Relaxed crystal structures

Tl2UO4 (P-3m1), relaxed in r2SCAN+rVV10:
{"group": "P-3m1", "cell": {"a": 3.88, "c": 9.419}, "sites": [["U", "1a", 0, 0, 0], ["Tl", "2d", "1/3", "2/3", 0.333], ["O", "2d", "1/3", "2/3", 0.0541], ["O", "2c", 0, 0, 0.2113]]}

UO3 (Cmmm), relaxed in r2SCAN+rVV10:
{"group": "Cmmm", "cell": {"a": 4.472, "b": 18.729, "c": 4.16}, "sites": [["U", "4i", 0, 0.1764, 0], ["O", "4i", 0, 0.0813, 0], ["O", "4i", 0, 0.287, 0], ["O", "4j", 0, 0.1801, 0.5]]}

Rh2UO6 (P-31m), relaxed in r2SCAN+rVV10:
{"group": "P-31m", "cell": {"a": 5.427, "c": 4.391}, "sites": [["U", "1a", 0, 0, 0], ["Rh", "2c", "1/3", "2/3", 0], ["O", "6k", 0.3424, 0, 0.2253]]}
